Relaxed structures: amorphous Si66Mg19La15 oxide

A learned potential made each cell by melting and quenching, and DFT then relaxed it at 0 K.

A cell of the glass, with its volume free (La6Mg7O64Si24), relaxed in r2SCAN+rVV10:
101
Lattice="11.0286 0 0 0 11.0286 0 0 0 11.0286" pbc="T T T"
O 0.085 5.221 0.029
O 3.571 9.519 0.011
Si 3.277 2.649 0.076
Mg 9.109 5.558 0.067
Si 2.228 8.621 0.171
O 1.809 3.244 0.34
O 0.97 9.628 0.384
O 5.904 6.938 0.902
Si 3.887 10.895 0.886
O 5.44 0.164 0.968
Mg 6.357 3.484 1.062
Si 0.744 4.227 1.073
O 4.303 3.062 1.239
Si 7.034 0.379 1.27
O 2.198 7.539 1.34
O 0.171 0.877 1.379
O 7.38 1.937 1.443
O 9.735 9.656 1.403
O 7.936 4.953 1.511
Si 9.446 8.051 1.506
Si 0.175 10.329 1.668
O 10.682 3.354 1.891
O 1.533 5.164 2.197
O 8.041 7.853 2.244
O 3.101 10.865 2.235
O 10.693 7.245 2.274
Si 6.396 7.578 2.327
Si 1.226 6.779 2.387
Si 0.095 1.956 2.642
O 7.405 10.798 2.704
O 5.569 8.757 2.942
O 6.261 3.784 3.034
Si 7.292 5.04 2.99
O 0.535 10.005 3.201
O 1.58 2.171 3.269
O 6.363 6.304 3.352
La 3.596 3.569 3.516
O 9.973 1.407 3.647
O 1.844 7.112 3.819
La 7.586 1.83 3.876
O 8.424 4.927 4.199
Mg 6.407 9.833 4.308
La 2.483 10.95 4.374
Mg 10.164 10.594 4.541
O 5.387 0.435 4.781
O 8.294 9.924 5.11
Si 2.522 6.575 5.178
O 3.339 2.062 5.273
O 2.654 4.967 5.259
O 5.748 2.897 5.389
O 3.985 7.234 5.36
Si 8.889 5.795 5.493
O 10.476 6.099 5.624
O 8.131 7.219 5.631
O 0.531 0.166 5.785
Si 4.863 1.594 5.793
O 10.297 8.672 5.958
Si 8.622 8.718 6.126
O 8.256 1.97 6.152
O 1.626 7.305 6.317
O 3.349 9.727 6.263
Si 4.314 8.433 6.4
O 5.857 8.838 6.367
Si 0.043 7.345 6.537
Mg 6.957 3.538 6.722
O 8.542 4.776 6.742
La 2.452 3.55 7.305
Si 0.553 0.355 7.376
O 4.614 1.307 7.357
Si 8.684 1.492 7.607
O 8.34 8.926 7.705
O 1.685 1.44 7.812
O 0.026 4.116 7.795
O 10.058 0.694 7.877
O 5.549 4.027 7.904
O 3.975 7.888 7.969
Si 9.467 4.266 8.074
O 10.77 7.268 8.11
O 7.571 0.551 8.257
Mg 6.449 8.667 8.279
O 0.913 10.079 8.282
O 8.662 2.893 8.452
O 2.275 5.661 8.454
La 3.367 10.732 8.488
Si 3.123 6.911 8.989
Mg 0.337 5.68 9.148
O 9.258 5.295 9.24
O 5.6 10.319 9.202
La 10.016 9.148 9.326
Si 5.4 3.477 9.362
O 6.592 7.097 9.365
Si 6.627 0.481 9.555
O 3.774 3.253 9.648
O 6.078 2.042 9.844
O 2.027 7.897 9.76
O 4.124 6.409 10.143
Si 5.727 6.347 10.436
O 5.965 4.624 10.463
O 7.614 10.991 10.79
O 3.256 1.019 10.865
O 9.431 7.525 11.013

A cell of the glass, with its volume free (La6Mg7O66Si25), relaxed in r2SCAN+rVV10:
104
Lattice="11.2141 0 0 0 11.2141 0 0 0 11.2141" pbc="T T T"
O 6.661 2.549 0.273
La 10.015 9.223 0.519
O 5.33 0.279 0.589
Si 8.116 5.629 0.646
Si 3.902 5.149 0.864
La 9.043 1.231 1.15
Si 10.631 4.134 1.194
O 9.006 4.396 1.186
O 0.318 11.2 1.293
Si 5.843 1.584 1.363
O 0.182 5.523 1.396
O 3.754 9.009 1.418
O 2.13 1.739 1.726
O 2.865 4.236 1.7
O 4.974 5.791 1.905
O 7.52 6.469 1.877
O 8.644 10.36 1.884
O 4.676 2.402 2.1
O 7.066 1.253 2.309
O 10.636 7.943 2.3
O 10.792 3.044 2.401
Si 1.348 0.456 2.45
Si 3.145 2.816 2.455
Si 0.142 6.534 2.71
Si 3.8 9.733 2.815
Si 6.198 6.261 2.865
O 1.727 6.769 3.031
O 2.446 10.681 3.043
Mg 7.08 10.794 3.318
O 5.047 10.617 3.361
O 0.505 1.026 3.714
O 6.149 7.606 3.691
Si 10.818 2.344 3.875
O 6.717 5.096 3.901
O 10.426 5.957 3.872
O 2.925 2.87 4.021
O 3.525 8.599 4.029
O 9.296 1.838 4.106
La 8.892 7.726 4.144
Si 2.547 7.311 4.307
O 7.93 9.802 4.77
O 6.956 1.015 4.891
O 3.607 6.256 4.906
O 0.117 3.296 5.062
Mg 3.468 4.338 5.166
Mg 5.007 7.935 5.247
La 4.689 0.859 5.434
Si 8.216 1.838 5.363
O 5.218 3.52 5.376
Si 6.549 4.366 5.353
O 1.497 7.842 5.405
O 7.916 3.474 5.634
O 10.164 8.431 5.935
O 5.556 9.731 6.085
O 0.688 10.376 6.105
O 7.379 7.822 6.182
Si 0.466 8.747 6.231
Si 7.17 9.517 6.171
O 1.635 1.596 6.421
Si 0.844 3.012 6.485
O 6.734 5.391 6.617
O 2.064 4.135 6.711
O 8.995 1.597 6.771
Si 1.685 0.072 7.06
O 3.19 10.748 7.06
O 5.926 1.225 7.343
Si 6.621 6.872 7.287
O 5.137 7.44 7.306
Mg 9.066 3.608 7.382
O 7.819 10.016 7.535
O 10.979 3.265 7.65
O 4.038 2.964 7.707
O 0.889 8.528 7.797
Mg 4.393 9.239 7.961
La 9.69 10.953 8.056
Si 2.876 3.947 8.185
Si 5.279 2.166 8.404
O 0.887 0.224 8.462
O 3.485 5.39 8.59
O 7.514 6.909 8.653
O 9.486 5.111 8.767
O 6.302 3.331 9.008
O 10.057 7.767 9.064
Si 0.496 7.864 9.191
O 1.881 3.397 9.301
Mg 0.118 4.371 9.311
O 1.134 6.319 9.342
Si 8.961 6.553 9.263
O 3.178 8.012 9.274
Si 2.833 6.496 9.567
O 5.057 10.031 9.57
O 4.581 1.506 9.707
Si 4.509 0.02 10.411
O 9.792 0.186 10.371
La 1.173 1.263 10.482
O 0.839 8.721 10.506
Si 6.126 3.763 10.558
O 2.919 11.025 10.745
O 7.022 5.065 10.84
O 8.944 6.679 10.93
O 10.963 3.37 11.032
O 4.633 4.168 10.996
Mg 2.846 9.054 10.958
O 3.11 6.218 11.156

A cell of the glass, with its volume free (La4Mg7O61Si24), relaxed in r2SCAN+rVV10:
96
Lattice="10.8624 0 0 0 10.8624 0 0 0 10.8624" pbc="T T T"
O 8.494 3.484 0.193
O 9.233 7.33 0.204
Si 3.641 7.09 0.422
O 6.773 8.13 0.429
Si 7.972 2.007 0.557
Si 7.738 6.835 0.578
O 10.566 9.549 0.814
Si 0.936 4.519 1.066
O 2.358 7.728 1.184
O 0.494 2.928 1.278
O 4.684 6.268 1.33
O 9.186 1.348 1.418
Mg 4.231 4.346 1.413
O 6.637 1.992 1.475
La 5.107 10.769 1.572
O 2.387 4.751 1.708
O 10.835 5.525 1.867
O 2.454 10.731 1.891
O 7.542 6.273 2.048
Mg 9.404 10.261 2.114
Si 10.389 2.118 2.269
O 7.509 10.064 2.662
O 5.521 4.024 2.767
O 0.082 0.673 2.863
Si 6.175 2.587 3.031
Mg 5.792 6.003 3.037
Si 1.5 10.633 3.165
O 5.006 1.499 3.317
O 9.714 3.12 3.339
La 1.891 6.851 3.253
O 4.419 9.699 3.431
La 9.189 5.663 3.561
O 9.075 8.231 3.719
O 0.961 9.187 3.666
O 7.489 2.561 3.94
O 4.197 7.017 3.898
Si 7.714 9.107 3.957
O 6.394 8.255 4.369
Si 4.767 8.441 4.37
O 2.054 0.658 4.487
O 6.932 5.511 4.541
Mg 4.289 0.373 4.797
Si 8.967 2.608 4.907
O 0.226 5.973 4.939
Mg 10.274 9.068 5.131
O 10.588 2.116 5.251
O 8.243 9.955 5.277
Si 0.859 1.052 5.655
O 8.706 4.114 5.659
O 4.028 8.991 5.737
O 5.908 0.295 5.779
Si 7.17 4.737 5.894
O 8.339 1.572 6.003
O 2.136 7.142 6.005
O 0.239 10.52 6.148
Si 7.428 0.263 6.165
O 6.156 3.533 6.4
Si 0.624 6.589 6.392
O 10.612 7.901 6.685
O 1.805 1.726 6.79
Si 3.256 8.029 6.829
O 4.371 6.86 7.044
O 6.958 5.86 7.106
O 0.762 5.504 7.653
O 7.71 10.734 7.719
Mg 0.637 9.427 7.755
Si 5.583 6.274 7.884
Si 5.888 3.427 7.998
O 2.588 8.899 7.974
Si 1.331 1.85 8.341
O 5.004 4.789 8.406
O 5.103 2.114 8.498
O 0.174 2.999 8.458
O 7.3 3.551 8.764
Si 0.135 4.576 8.839
O 0.993 0.413 8.948
O 5.97 7.469 8.89
O 2.622 2.607 9.045
O 9.481 5.005 9.111
Si 7.621 10.59 9.28
O 0.256 8.489 9.439
Mg 3.154 4.604 9.493
O 6.137 10.032 9.693
Si 4.03 2.061 9.756
Si 8.141 4.451 9.791
O 8.717 9.55 9.788
O 3.328 6.403 9.898
O 7.723 1.104 10.128
Si 5.795 8.508 10.074
O 1.032 4.708 10.241
O 7.299 5.691 10.355
O 3.88 0.658 10.473
Si 9.923 8.683 10.471
La 1.993 9.759 10.566
O 4.291 3.36 10.668
O 4.342 8.599 10.811

A cell of the glass, with its volume free (La6Mg7O64Si24), relaxed in r2SCAN+rVV10:
101
Lattice="11.2308 0 0 0 11.2308 0 0 0 11.2308" pbc="T T T"
O 1.438 4.12 0.296
Si 7.232 7.62 0.349
O 5.854 6.825 0.552
O 3.596 11.057 0.636
O 10.02 2.228 0.828
O 10.018 5.67 0.911
O 1.859 6.653 0.918
Si 4.603 1.013 1.029
O 3.936 2.499 1.166
Si 1.626 5.132 1.501
La 7.931 10.566 1.584
O 8.046 7.872 1.733
O 3.077 4.79 2.224
La 4.234 7.406 2.268
O 5.366 0.688 2.443
Si 9.641 2.356 2.4
Si 10.16 5.342 2.476
O 5.666 9.369 2.519
O 8.262 1.524 2.598
Si 3.418 3.204 2.609
O 2.577 8.889 2.642
O 9.368 3.947 2.718
O 0.528 5.135 2.694
O 2.027 2.4 2.758
Si 8.713 7.892 3.221
O 9.454 9.343 3.151
O 10.792 1.761 3.354
O 9.669 6.587 3.387
Si 5.275 10.604 3.455
O 1.302 11.17 3.541
O 6.73 5.359 3.59
Si 1.112 1.589 3.822
O 4.485 3.193 3.759
Si 2.398 9.965 3.773
La 6.817 3.086 3.878
O 3.842 10.603 4.204
O 7.482 7.826 4.263
O 4.872 6.965 4.526
O 6.479 10.919 4.512
Si 6.469 6.587 4.568
Mg 10.713 9.8 4.551
O 1.697 9.196 5.069
O 8.581 3.309 5.215
O 1.487 2.095 5.267
O 9.56 9.007 5.887
Si 6.462 0.05 6.109
O 6.07 1.665 6.097
O 0.123 10.868 6.125
O 6.678 6.242 6.157
Si 1.367 9.942 6.507
La 4.11 5.774 6.629
Si 9.167 3.055 6.672
O 10.086 1.759 6.835
O 7.822 11.185 6.94
O 5.506 10.355 6.976
Mg 9.679 11.117 7.008
O 1.847 6.015 7.128
O 2.474 10.889 7.139
O 5.258 3.868 7.222
O 10.165 4.287 7.234
Si 6.275 2.664 7.404
Si 9.363 8.462 7.359
La 1.16 1.813 7.472
O 0.942 8.711 7.514
O 7.839 2.995 7.63
O 10.137 7.029 7.594
O 3.424 7.962 7.594
Si 7.049 6.652 7.69
O 7.753 8.142 7.742
Mg 3.92 9.819 7.78
Si 1.924 7.418 7.863
Si 9.72 5.553 8.108
O 8.114 5.563 8.203
O 9.766 9.646 8.426
O 5.695 6.565 8.514
O 6.037 1.749 8.785
O 1.932 3.17 9.051
La 6.906 10.398 9.085
O 1.561 7.347 9.489
O 10.31 2.205 9.557
O 10.32 5.416 9.648
Mg 0.184 9.123 9.59
O 4.494 10.191 9.583
Mg 0.285 3.655 10.05
O 1.779 10.175 10.043
Mg 5.466 5.688 10.223
Si 6.278 2.47 10.26
O 3.522 5.791 10.34
O 5.302 3.734 10.382
Mg 3.171 3.794 10.412
O 7.832 2.792 10.589
O 8.157 6.674 10.626
Si 3.254 10.001 10.621
Si 9.214 1.848 10.659
Si 2.584 7.038 10.716
O 8.609 0.324 10.753
Si 9.792 6.545 10.809
O 10.459 7.959 10.769
O 7.084 9.137 11.031
O 3.399 8.399 11.144
O 5.842 1.179 11.214

A cell of the glass, with its volume free (La6Mg7O64Si24), relaxed in r2SCAN+rVV10:
101
Lattice="11.0354 0 0 0 11.0354 0 0 0 11.0354" pbc="T T T"
O 8.339 10.059 0.248
O 4.536 10.267 0.197
Si 0.199 10.212 0.517
O 4.945 7.508 0.69
O 1.739 10.007 1.036
O 0.731 4.911 1.101
Si 4.73 9.008 1.204
O 9.251 1.821 1.373
O 2.647 1.473 1.551
O 8.927 8.004 1.666
Si 8.914 9.61 1.676
La 6.968 6.585 1.813
O 5.208 5.025 1.936
O 6.215 9.22 1.919
O 10.41 10.233 1.907
O 3.731 9.175 2.466
Si 2.144 9.401 2.502
Si 0.203 4.571 2.622
O 3.052 3.835 2.683
Si 3.206 2.232 2.805
O 9.661 5.125 2.805
O 1.442 7.977 2.791
O 4.826 1.929 3.02
O 8.198 10.383 2.972
O 0.21 3.049 3.069
Si 4.21 4.885 3.2
O 3.464 6.341 3.323
Si 6.77 9.718 3.353
La 9.449 1.762 3.624
O 0.985 5.528 3.683
O 1.799 10.425 3.676
Si 1.973 6.785 3.771
O 7.277 5.313 3.88
O 5.806 10.771 4.05
O 7.072 8.307 4.093
Si 8.856 5.226 4.222
Si 5.655 1.36 4.272
O 2.578 1.825 4.296
O 7.06 1.962 4.706
O 4.633 4.397 4.707
Si 1.972 0.422 4.878
O 9.042 6.637 5.08
O 9.106 3.971 5.215
O 2.027 7.334 5.28
O 0.519 0.708 5.448
Si 7.845 7.699 5.424
O 4.739 1.523 5.654
O 9.141 0.667 5.78
Mg 3.55 3.3 5.976
O 8.617 8.922 6.118
O 2.903 10.826 6.057
La 6.619 4.639 6.238
O 6.612 7.133 6.305
Mg 7.432 0.866 6.582
Si 4.309 0.296 6.68
Si 10.479 0.665 6.686
O 5.561 10.354 6.71
Si 2.124 7.085 6.872
Mg 9.714 3.464 7.05
Mg 5.394 8.423 7.105
O 2.532 5.546 7.229
O 2.214 3.03 7.333
O 5.004 3.416 7.429
O 3.409 8.025 7.35
O 0.033 4.732 7.511
O 10.522 10.217 7.479
O 7.875 2.699 7.552
O 0.775 7.51 7.62
Si 9.044 9.422 7.606
O 10.614 1.873 7.667
Si 1.556 4.361 7.899
O 8.276 5.501 8.017
O 7.92 10.499 8.027
Mg 10.147 6.375 8.106
O 4.096 1.002 8.154
O 9.32 8.2 8.608
Si 4.769 2.452 8.674
Mg 0.592 9.057 8.756
Si 3.471 8.524 9.002
O 5.072 8.851 8.994
O 5.784 5.569 9.107
O 2.429 9.779 9.118
O 6.218 1.796 9.25
Si 7.689 2.566 9.163
Si 7.38 5.487 9.396
O 1.628 4.541 9.594
O 2.956 7.273 9.844
O 8.707 1.532 9.877
La 6.61 10.42 9.946
O 3.961 2.893 9.974
O 7.636 3.94 9.989
O 10.467 5.974 10.072
La 2.76 0.795 10.475
O 10.589 3.244 10.507
Si 0.275 4.71 10.569
La 4.015 5.461 10.624
O 7.774 6.515 10.593
O 10.899 9.025 10.564
Mg 9.464 7.605 10.664
O 0.096 0.666 10.828
Si 9.907 1.847 10.969

A cell of the glass, with its volume free (La6Mg7O66Si25), relaxed in r2SCAN+rVV10:
104
Lattice="11.2036 0 0 0 11.2036 0 0 0 11.2036" pbc="T T T"
Si 7.526 7.169 0.115
La 4.985 4.701 0.242
O 2.771 9.21 0.294
Si 5.887 1.812 0.414
O 4.295 2.187 0.38
Si 1.117 4.499 0.382
O 9.077 11.014 0.446
O 2.636 4.887 0.463
La 10.495 9.211 0.641
O 6.382 0.323 0.682
O 9.373 4.522 0.767
O 4.577 7.349 1.005
La 2.39 1.783 1.559
O 7.514 6.721 1.694
O 6.302 2.694 1.826
Mg 7.674 10.624 1.826
O 0.513 4.653 1.963
Si 10.095 4.804 2.198
O 2.881 11.001 2.272
O 8.781 8.909 2.408
O 0.607 9.436 2.418
O 9.985 6.415 2.544
O 8.458 1.396 2.736
Si 8.595 7.364 2.783
Mg 4.484 7.618 2.915
Si 2.052 9.849 2.985
Si 6.9 1.947 3.11
O 3.444 2.862 3.322
O 9.572 3.77 3.295
O 2.823 8.464 3.299
O 6.198 0.432 3.411
O 11.185 1.625 3.4
Si 9.681 2.14 3.554
La 1.398 6.6 3.752
O 6.054 8.122 3.813
O 3.729 6.12 4.13
O 8.312 6.95 4.317
O 6.965 2.819 4.409
O 1.968 10.537 4.564
Si 6.796 7.2 4.844
Si 3.696 2.679 4.867
Si 5.666 0.227 4.964
O 6.14 5.697 5.038
O 9.335 1.861 5.143
O 0.275 8.058 5.05
O 4.711 1.476 5.313
O 4.664 10.155 5.274
Si 4.519 5.608 5.429
O 4.511 3.941 5.634
La 0.621 1.124 5.728
O 2.337 2.583 5.748
O 1.268 5.397 5.702
Si 3.093 10.119 5.71
O 7.097 0.171 5.782
Mg 6.748 3.842 5.981
Si 8.254 1.242 6.256
O 6.829 7.751 6.354
Si 0.869 8.508 6.441
O 2.502 8.753 6.37
O 2.749 0.095 6.752
O 4.254 6.135 6.909
O 9.52 0.498 7.047
O 10.177 5.227 7.011
O 0.146 9.884 7.043
Si 0.547 5.693 7.087
O 8.753 9.316 7.114
O 7.581 2.339 7.176
O 7.473 4.832 7.49
O 0.624 7.319 7.544
Si 7.732 8.185 7.579
Si 9.897 10.263 7.684
La 3.21 3.799 7.932
Si 8.848 5.467 7.909
O 8.701 7.048 8.188
Si 2.594 0.643 8.296
O 1.096 1.338 8.261
O 1.315 5.138 8.402
O 3.708 1.707 8.626
Mg 5.081 6.523 8.692
O 6.61 8.591 8.674
Mg 7.803 2.946 9.052
O 2.638 10.47 9.149
O 4.641 4.721 9.308
O 9.866 10.38 9.298
O 9.211 4.735 9.378
Mg 1.62 6.958 9.385
O 7.341 10.909 9.525
O 9.277 1.684 9.72
O 3.558 7.363 9.733
Mg 0.11 1.554 9.972
O 0.813 8.655 10.047
Si 6.552 9.57 10.009
Si 8.79 0.208 10.122
O 6.545 6.353 10.383
Si 1.789 9.922 10.401
O 6.572 2.756 10.492
O 5.046 9.437 10.472
Si 9.78 5.458 10.709
O 0.206 5.673 10.775
O 9.149 6.942 10.918
Si 4.012 8.272 11.015
O 0.91 11.153 11.021
O 0.789 3.014 11.082
O 7.455 8.807 11.169
